Relaxed surfaces of Si2Cu4ZnS7 (Cc)

Miller indices refer to the conventional cell with roughly a = 6.4 Å, b = 26.2 Å, c = 6.4 Å, beta = 107.9°. A slab's termination, or an adsorbate's site, needn't be the most stable one. Unless it was free, the lattice is the bulk crystal's, which may come from another functional.

A (010) slab (8 Cu, 14 S, 4 Si and 2 Zn atoms), relaxed in r2SCAN:
28
Lattice="6.3443 0 0 2.0043 6.0139 0 0 0 25.4695" pbc="T T F"
S 2.956 2.098 6.878
S 7.188 5.407 7.126
Cu 1.216 3.255 7.694
Si 3.472 0.354 7.907
Cu 4.011 2.584 8.847
S 4.158 5.051 8.889
Zn 2.057 5.945 9.076
S 6.274 2.245 9.234
Cu 3.168 0.062 10.713
S 2.988 2.341 10.892
S 7.29 5.145 10.942
Si 7.295 2.986 11.012
Cu 4.169 3.049 12.703
S 4.146 5.317 12.712
Cu 6.34 0.042 12.766
S 6.316 2.31 12.757
S 3.116 2.139 14.528
Si 5.125 5.993 14.457
S 7.162 5.348 14.578
Cu 7.343 3.069 14.757
S 4.104 5.252 16.236
Zn 4.227 2.938 16.394
S 6.328 2.045 16.58
Cu 8.185 5.591 16.622
Si 1.302 3.361 17.562
Cu 3.386 0.248 17.775
S 3.014 2.401 18.344
S 7.13 5.105 18.592

A (130) slab (24 Cu, 42 S, 12 Si and 6 Zn atoms), relaxed in r2SCAN with the first 33 atoms held:
84
Lattice="6.3391 0 0 -3.0089 15.8336 0 0 0 28.5628" pbc="T T F"
S 4.353 3.941 11.604
Cu -0.886 10.755 11.566
Cu 1.281 15.387 12.015
S 0.134 8.692 12.146
Cu 0.168 4.302 12.327
S 2.342 13.423 12.476
Cu 2.324 9.098 12.648
S 1.146 2.327 12.817
Cu -1.851 13.967 12.991
S 3.47 7.14 13.18
Zn 3.323 2.778 13.401
S -0.692 12.041 13.464
Si -0.756 7.675 13.76
S 4.484 0.882 13.883
S 0.301 5.762 14.137
Si 1.34 12.461 14.066
S 2.309 10.537 14.445
Si 0.176 1.299 14.486
Si 2.413 6.118 14.841
S -1.831 15.306 14.832
Zn -1.853 10.926 15.072
S 3.303 4.251 15.229
S -0.823 8.836 15.533
Cu 0.316 15.599 15.522
Cu -0.845 4.579 15.785
S 1.33 13.586 15.875
Cu 1.331 9.387 16.124
S 0.166 2.6 16.173
S 2.347 7.373 16.548
Cu 3.447 14.187 16.51
Cu 2.284 2.985 16.959
S -1.872 12.124 17.091
Cu 4.501 7.734 17.271
S 1.986 5.103 7.03
S 4.243 9.637 7.313
S 0.042 14.549 7.702
Cu 3.689 11.589 7.892
Cu 3.903 5.398 8.124
Cu 2.394 0.672 8.231
S 5.436 3.689 8.198
S 1.243 8.556 8.417
Cu -0.258 10.253 8.452
Si 1.17 4.378 8.727
S 3.431 13.406 8.936
Zn 1.912 15.077 8.854
Si 3.229 8.95 9.069
S 2.276 2.471 9.337
S 4.271 7.084 9.518
Si -0.849 13.71 9.535
Si 4.411 2.772 9.871
S 0.161 11.881 9.866
Zn 0.132 7.512 10.106
S 5.325 0.888 10.315
S 1.13 5.427 10.584
Cu 2.327 12.144 10.566
Cu 1.192 1.132 10.863
S 3.326 10.122 10.872
Cu 3.291 5.93 11.193
S -0.823 14.987 11.223
S 3.361 1.023 17.434
Cu 0.329 12.51 17.64
S -0.817 5.782 17.736
Cu 5.454 1.686 18.063
S 1.47 10.538 18.1
S -2.696 15.553 18.333
Zn 1.299 6.315 18.468
Si 3.552 11.06 18.7
S 2.541 4.399 18.757
Si 2.34 0.052 19.035
S -1.661 9.217 19.016
S 0.304 13.98 19.425
Si 4.544 4.909 19.497
Zn 2.554 14.023 19.513
S 5.626 3.079 19.864
Si 0.44 9.6 19.902
Cu 1.527 2.902 20.011
Cu 3.495 7.777 20.214
S 1.283 7.71 20.282
S 3.423 12.174 20.479
Cu -0.692 12.367 20.528
Cu 3.967 1.971 20.59
S 2.132 0.961 20.945
S 4.507 6.061 21.172
S 0.356 10.736 21.565

A (041) slab (24 Cu, 42 S, 12 Si and 6 Zn atoms), relaxed in r2SCAN with the first 33 atoms held:
84
Lattice="6.3443 0 0 0.8364 17.7161 0 0 0 27.9327" pbc="T T F"
Cu 5.201 17.131 11.485
Cu 2.194 4.062 11.687
S 3.126 11.627 11.708
Cu 6.31 8.814 12.032
S 0.97 16.495 12.135
S 4.308 3.465 12.372
Cu 4.133 13.623 12.365
Cu 1.174 0.732 12.749
S 2.124 8.353 12.776
Zn 5.325 5.411 12.967
S 6.317 13.255 12.995
S 3.326 0.269 13.326
Si 3.199 10.179 13.434
S 1.209 5.043 13.61
Si 1.024 15.03 13.721
S 5.23 9.725 13.841
Si 4.362 1.997 13.957
S 3.045 14.501 14.136
Si 2.197 6.745 14.355
S 6.383 1.626 14.516
Zn 6.327 11.667 14.657
S 4.228 6.375 14.84
Cu 4.18 16.332 14.888
S 2.211 11.054 15.073
Cu 1.127 3.46 15.254
S 6.332 15.794 15.395
Cu 5.308 8.25 15.606
S 3.31 2.86 15.669
Cu 3.197 13.048 15.901
S 1.122 7.544 16.123
Cu 1.027 17.695 16.103
Cu 4.306 4.731 16.447
S 5.31 12.412 16.55
S 2.319 2.622 7.457
S 6.277 7.554 7.905
Cu 0.423 3.386 8.072
S 2.223 17.228 8.346
Cu 5.789 0.343 8.621
S 4.086 12.463 8.588
Cu 2.861 4.38 8.711
S 5.123 4.501 8.851
Zn 0.995 9.099 9.05
S 3.258 9.147 9.055
Si 2.201 1.354 9.161
S 0.85 13.924 9.169
Si 6.26 6.188 9.492
S 4.186 0.935 9.844
Si 5.219 13.77 9.831
Si 4.148 10.812 9.938
S 1.92 5.75 10.143
Zn 1.845 15.818 10.129
Cu 5.429 2.787 10.368
S 6.207 10.49 10.48
Cu 3.083 7.598 10.735
S 4.125 15.264 10.753
S 1.191 2.115 10.91
Cu 0.69 12.559 10.986
S 5.244 6.977 11.264
Cu 2.065 9.565 16.814
S 3.118 17.094 16.8
S 6.498 4.306 17.131
Cu 6.294 14.377 17.226
S 4.286 9.224 17.345
Zn 3.263 1.35 17.441
S 2.129 13.908 17.703
Si 1.173 6.101 17.868
S 5.509 1.062 17.971
Si 5.433 10.926 18.159
S 3.226 5.665 18.28
Si 3.12 15.656 18.44
Zn 4.69 7.406 18.555
S 1.047 10.38 18.637
Si 6.394 2.81 18.877
Cu 2.51 12.078 18.864
S 5.188 15.387 18.95
Cu 6.72 17.005 19.218
S 2.131 2.352 19.269
S 6.651 6.964 19.51
Cu 3.645 3.931 19.573
Cu 4.914 13.406 19.658
S 4.365 11.379 19.933
Cu 1.738 0.433 20.081
S 2.121 16.096 20.288
S 5.54 3.529 20.575

A (021) slab (16 Cu, 28 S, 8 Si and 4 Zn atoms), relaxed in r2SCAN with the first 20 atoms held:
56
Lattice="6.3443 0 0 -1.1679 14.3304 0 0 0 25.3432" pbc="T T F"
S 0.039 4.822 10.798
Cu 1.127 6.794 10.934
S 4.312 12.893 11.226
Si 0.188 0.474 11.37
S 3.31 6.351 11.515
Cu 4.306 8.371 11.678
S 2.209 0.099 11.928
Cu 3.344 2.073 12.079
S 0.12 8.162 12.529
Si 1.195 10.101 12.592
S 5.496 1.717 12.728
Cu 0.19 3.744 12.815
S 3.226 9.795 13.119
Zn 4.323 11.894 13.296
Zn 3.321 5.421 13.616
S 2.304 3.387 13.651
S 0.207 11.44 13.881
Cu 1.192 13.591 14.055
S 5.549 5.27 14.342
Si 0.193 7.119 14.526
Si 3.108 12.526 6.911
S 2.014 10.635 7.16
S 5.172 12.099 7.458
S 4.338 5.878 8.16
Zn -0.068 13.821 8.297
S 2.184 13.933 8.372
S 1.268 7.768 8.835
Zn 5.35 7.762 8.76
Si 2.164 9.661 9.032
Cu 4.334 1.429 9.099
S 0.194 1.302 9.359
S 4.209 9.508 9.692
Cu 5.303 11.539 9.675
Cu 1.188 3.22 9.892
S 3.363 3.164 10.031
Si 4.367 5.063 10.077
S 1.112 10.942 10.521
Cu 2.132 13.076 10.483
Cu 5.476 0.85 14.878
S 3.301 13.128 14.904
S 2.271 6.951 15.048
Cu 3.519 8.933 15.29
S 1.301 0.61 15.518
Si 2.31 2.51 15.659
S 5.603 8.346 15.931
Cu 0.283 10.404 16.047
Cu 5.912 3.981 16.085
S 4.375 2.357 16.218
Cu 1.816 5.395 16.433
S 2.44 10.191 16.778
Si 3.446 12.042 16.844
Cu 0.606 13.528 17.178
S 1.365 3.514 17.302
S -0.862 11.82 17.397
Cu 4.064 0.679 17.49
S 2.451 13.15 18.394
